Relaxed structures: P-3m1 HfSe2(0001) on R-3m Al4C3(0001)

7 cells of HfSe2(0001) on 9 of Al4C3(0001), with [1-540] along [1-210]; the film is strained by +0.6% and +0.6% in the plane and −0.4% along its normal. The learned potential PET-MAD placed the film on the substrate, for up to three pairs of terminations. DFT then relaxed up to 6 Å on each side of the interface, with the rest of the substrate held and the rest of the film rigid, and the same atoms of each slab alone.

The interface (108 Al, 81 C, 28 Hf and 56 Se atoms), relaxed in r2SCAN+rVV10:
273
Lattice="9.9913 0 0 -4.9956 8.6527 0 0 0 61.44" pbc="T T F"
Al -0.002 1.918 6.92
Al 3.329 1.918 6.92
Al 6.659 1.918 6.92
Al -1.667 4.802 6.92
Al 1.663 4.802 6.92
Al 4.994 4.802 6.92
Al -3.332 7.687 6.92
Al -0.002 7.687 6.92
Al 3.329 7.687 6.92
C 1.663 2.879 7.157
C 4.994 2.879 7.157
C 8.324 2.879 7.157
C -0.002 5.763 7.157
C 3.329 5.763 7.157
C 6.659 5.763 7.157
C -1.667 8.647 7.157
C 1.663 8.647 7.157
C 4.994 8.647 7.157
Al -1.663 2.881 9.098
Al 1.667 2.881 9.098
Al 4.997 2.881 9.098
Al -3.328 5.765 9.098
Al 0.002 5.765 9.098
Al 3.332 5.765 9.098
Al -4.994 8.649 9.098
Al -1.663 8.649 9.098
Al 1.667 8.649 9.098
C 0 1.919 10.105
C 3.33 1.919 10.105
C 6.661 1.919 10.105
C -1.665 4.804 10.105
C 1.665 4.804 10.105
C 4.996 4.804 10.105
C -3.33 7.688 10.105
C 0 7.688 10.105
C 3.33 7.688 10.105
Al 1.667 0.957 11.086
Al 4.997 0.957 11.086
Al 8.327 0.957 11.086
Al 0.001 3.841 11.086
Al 3.332 3.841 11.086
Al 6.662 3.841 11.086
Al -1.664 6.725 11.086
Al 1.666 6.725 11.086
Al 4.997 6.725 11.086
C 1.665 0.961 12.995
C 4.996 0.961 12.995
C 8.326 0.961 12.995
C 0 3.846 12.995
C 3.33 3.846 12.995
C 6.661 3.846 12.995
C -1.665 6.73 12.995
C 1.665 6.73 12.995
C 4.996 6.73 12.995
Al 0 1.923 13.333
Al 3.33 1.923 13.333
Al 6.661 1.923 13.333
Al -1.665 4.807 13.333
Al 1.665 4.807 13.333
Al 4.996 4.807 13.333
Al -3.33 7.691 13.333
Al 0 7.691 13.333
Al 3.33 7.691 13.333
Al 1.665 0.961 15.151
Al 4.996 0.961 15.151
Al 8.326 0.961 15.151
Al 0 3.846 15.151
Al 3.33 3.846 15.151
Al 6.661 3.846 15.151
Al -1.665 6.73 15.151
Al 1.665 6.73 15.151
Al 4.996 6.73 15.151
C 0 1.923 15.489
C 3.33 1.923 15.489
C 6.661 1.923 15.489
C -1.665 4.807 15.489
C 1.665 4.807 15.489
C 4.996 4.807 15.489
C -3.33 7.691 15.489
C 0 7.691 15.489
C 3.33 7.691 15.489
Al 0 1.923 17.401
Al 3.33 1.923 17.401
Al 6.661 1.923 17.401
Al -1.665 4.807 17.401
Al 1.665 4.807 17.401
Al 4.996 4.807 17.401
Al -3.33 7.691 17.401
Al 0 7.691 17.401
Al 3.33 7.691 17.401
C 1.665 0.961 18.392
C 4.996 0.961 18.392
C 8.326 0.961 18.392
C 0 3.846 18.392
C 3.33 3.846 18.392
C 6.661 3.846 18.392
C -1.665 6.73 18.392
C 1.665 6.73 18.392
C 4.996 6.73 18.392
Al 0 0 19.383
Al 3.33 0 19.383
Al 6.661 0 19.383
Al -1.665 2.884 19.383
Al 1.665 2.884 19.383
Al 4.996 2.884 19.383
Al -3.33 5.769 19.383
Al 0 5.769 19.383
Al 3.33 5.769 19.383
C 0 0 21.295
C 3.33 0 21.295
C 6.661 0 21.295
C -1.665 2.884 21.295
C 1.665 2.884 21.295
C 4.996 2.884 21.295
C -3.33 5.769 21.295
C 0 5.769 21.295
C 3.33 5.769 21.295
Al 1.665 0.961 21.632
Al 4.996 0.961 21.632
Al 8.326 0.961 21.632
Al 0 3.846 21.632
Al 3.33 3.846 21.632
Al 6.661 3.846 21.632
Al -1.665 6.73 21.632
Al 1.665 6.73 21.632
Al 4.996 6.73 21.632
Al 0 0 23.451
Al 3.33 0 23.451
Al 6.661 0 23.451
Al -1.665 2.884 23.451
Al 1.665 2.884 23.451
Al 4.996 2.884 23.451
Al -3.33 5.769 23.451
Al 0 5.769 23.451
Al 3.33 5.769 23.451
C 1.665 0.961 23.788
C 4.996 0.961 23.788
C 8.326 0.961 23.788
C 0 3.846 23.788
C 3.33 3.846 23.788
C 6.661 3.846 23.788
C -1.665 6.73 23.788
C 1.665 6.73 23.788
C 4.996 6.73 23.788
Al 1.659 0.965 25.703
Al 4.99 0.966 25.703
Al 8.329 0.965 25.703
Al 0 3.841 25.703
Al 3.327 3.848 25.701
Al 6.661 3.844 25.701
Al -1.668 6.728 25.704
Al 1.668 6.734 25.704
Al 4.997 6.735 25.701
C 0.002 0.005 26.686
C 3.326 0.006 26.685
C 6.662 0.001 26.684
C 1.658 2.888 26.685
C 4.991 2.886 26.68
C 8.324 2.88 26.684
C -3.33 5.77 26.681
C -0.004 5.768 26.684
C 3.33 5.773 26.681
Al -0.005 1.92 27.716
Al 3.31 1.933 27.69
Al 6.66 1.918 27.686
Al -1.665 4.793 27.689
Al 1.66 4.809 27.689
Al 4.997 4.811 27.669
Al -3.333 7.702 27.696
Al -0.005 7.695 27.689
Al 3.344 7.703 27.696
C 3.31 1.942 29.624
C 6.643 1.911 29.618
C -1.667 4.789 29.623
C 1.662 4.824 29.622
C 5 4.811 29.596
C -3.317 7.692 29.63
C -0.005 7.694 29.622
C 3.346 7.698 29.632
C -0.008 1.922 29.656
Al 3.339 0.013 29.894
Al 1.653 2.901 29.938
Al 4.99 2.885 29.857
Al 8.312 2.867 29.933
Al -3.319 5.765 29.866
Al -0.006 5.77 29.879
Al 3.339 5.771 29.866
Al 1.669 8.638 29.889
Al -4.975 8.649 29.965
Se 4.092 1.08 32.944
Se 7.671 2.347 32.929
Se 1.241 3.558 32.928
Se 4.796 4.809 32.947
Se -1.614 6.053 32.948
Se 1.935 7.288 32.947
Se -4.49 8.519 32.92
Hf 8.372 0.278 34.502
Hf 1.952 1.511 34.497
Hf 5.511 2.751 34.493
Hf -0.904 3.982 34.501
Hf 2.671 5.226 34.499
Hf 6.235 6.449 34.496
Hf -0.192 7.692 34.529
Se 6.241 0.702 36.042
Se -0.181 1.922 36.039
Se 3.381 3.156 36.036
Se 6.954 4.391 36.033
Se 0.537 5.621 36.044
Se 4.1 6.876 36.036
Se -2.343 8.102 36.044
Se 4.099 1.098 39.127
Se 7.667 2.334 39.127
Se 1.244 3.57 39.127
Se 4.812 4.806 39.127
Se -1.611 6.043 39.127
Se 1.958 7.279 39.127
Se -4.465 8.515 39.127
Hf 8.383 0.275 40.673
Hf 1.96 1.511 40.673
Hf 5.529 2.747 40.673
Hf -0.894 3.983 40.673
Hf 2.674 5.22 40.673
Hf 6.242 6.456 40.673
Hf -0.181 7.692 40.673
Se 6.241 0.688 42.218
Se -0.182 1.924 42.218
Se 3.386 3.16 42.218
Se 6.955 4.396 42.218
Se 0.532 5.632 42.218
Se 4.1 6.869 42.218
Se -2.323 8.105 42.218
Se 4.099 1.098 45.292
Se 7.667 2.334 45.292
Se 1.244 3.57 45.292
Se 4.812 4.806 45.292
Se -1.611 6.043 45.292
Se 1.958 7.279 45.292
Se -4.465 8.515 45.292
Hf 8.383 0.275 46.837
Hf 1.96 1.511 46.837
Hf 5.529 2.747 46.837
Hf -0.894 3.983 46.837
Hf 2.674 5.22 46.837
Hf 6.242 6.456 46.837
Hf -0.181 7.692 46.837
Se 6.241 0.688 48.383
Se -0.182 1.924 48.383
Se 3.386 3.16 48.383
Se 6.955 4.396 48.383
Se 0.532 5.632 48.383
Se 4.1 6.869 48.383
Se -2.323 8.105 48.383
Se 4.095 1.101 51.476
Se 7.663 2.337 51.476
Se 1.24 3.573 51.476
Se 4.808 4.809 51.476
Se -1.615 6.046 51.476
Se 1.954 7.282 51.476
Se -4.469 8.518 51.476
Hf 8.378 0.27 53.019
Hf 1.955 1.506 53.019
Hf 5.523 2.743 53.019
Hf -0.9 3.979 53.019
Hf 2.669 5.215 53.019
Hf 6.237 6.451 53.019
Hf -0.186 7.687 53.019
Se 6.239 0.69 54.563
Se -0.184 1.926 54.563
Se 3.384 3.162 54.563
Se 6.952 4.398 54.563
Se 0.529 5.634 54.563
Se 4.098 6.87 54.563
Se -2.325 8.106 54.563

The strained slab of P-3m1 HfSe2(0001) alone (28 Hf and 56 Se atoms), relaxed in r2SCAN+rVV10:
84
Lattice="9.9913 0 0 -4.9956 8.6527 0 0 0 35.84" pbc="T T F"
Se 4.083 1.104 7.1
Se 7.651 2.34 7.1
Se 1.228 3.576 7.1
Se 4.796 4.812 7.1
Se -1.627 6.049 7.1
Se 1.941 7.285 7.099
Se -4.481 8.521 7.1
Hf 8.365 0.28 8.648
Hf 1.942 1.516 8.649
Hf 5.51 2.752 8.649
Hf -0.912 3.988 8.648
Hf 2.656 5.224 8.648
Hf 6.224 6.46 8.648
Hf -0.199 7.696 8.649
Se 6.225 0.694 10.197
Se -0.199 1.93 10.197
Se 3.37 3.166 10.197
Se 6.938 4.402 10.197
Se 0.516 5.638 10.197
Se 4.083 6.874 10.196
Se -2.339 8.11 10.197
Se 4.085 1.1 13.297
Se 7.653 2.336 13.297
Se 1.23 3.572 13.297
Se 4.798 4.808 13.297
Se -1.625 6.044 13.297
Se 1.944 7.28 13.297
Se -4.479 8.517 13.297
Hf 8.369 0.277 14.843
Hf 1.946 1.513 14.843
Hf 5.514 2.749 14.843
Hf -0.908 3.985 14.843
Hf 2.66 5.221 14.843
Hf 6.228 6.458 14.843
Hf -0.195 7.694 14.843
Se 6.227 0.69 16.388
Se -0.196 1.926 16.388
Se 3.372 3.162 16.388
Se 6.941 4.398 16.388
Se 0.518 5.634 16.388
Se 4.086 6.87 16.388
Se -2.337 8.107 16.388
Se 4.085 1.1 19.462
Se 7.653 2.336 19.462
Se 1.23 3.572 19.462
Se 4.798 4.808 19.462
Se -1.625 6.044 19.462
Se 1.944 7.28 19.462
Se -4.479 8.517 19.462
Hf 8.369 0.277 21.008
Hf 1.946 1.513 21.008
Hf 5.514 2.749 21.008
Hf -0.908 3.985 21.008
Hf 2.66 5.221 21.008
Hf 6.228 6.458 21.008
Hf -0.195 7.694 21.008
Se 6.227 0.69 22.553
Se -0.196 1.926 22.553
Se 3.372 3.162 22.553
Se 6.941 4.398 22.553
Se 0.518 5.634 22.553
Se 4.086 6.87 22.553
Se -2.337 8.107 22.553
Se 4.081 1.103 25.646
Se 7.649 2.339 25.646
Se 1.226 3.575 25.646
Se 4.794 4.811 25.646
Se -1.629 6.048 25.646
Se 1.94 7.284 25.646
Se -4.483 8.52 25.646
Hf 8.364 0.272 27.189
Hf 1.941 1.508 27.189
Hf 5.509 2.744 27.189
Hf -0.914 3.981 27.189
Hf 2.654 5.217 27.189
Hf 6.223 6.453 27.189
Hf -0.2 7.689 27.189
Se 6.225 0.692 28.734
Se -0.198 1.928 28.734
Se 3.37 3.164 28.734
Se 6.938 4.4 28.734
Se 0.515 5.636 28.734
Se 4.084 6.872 28.734
Se -2.339 8.108 28.734
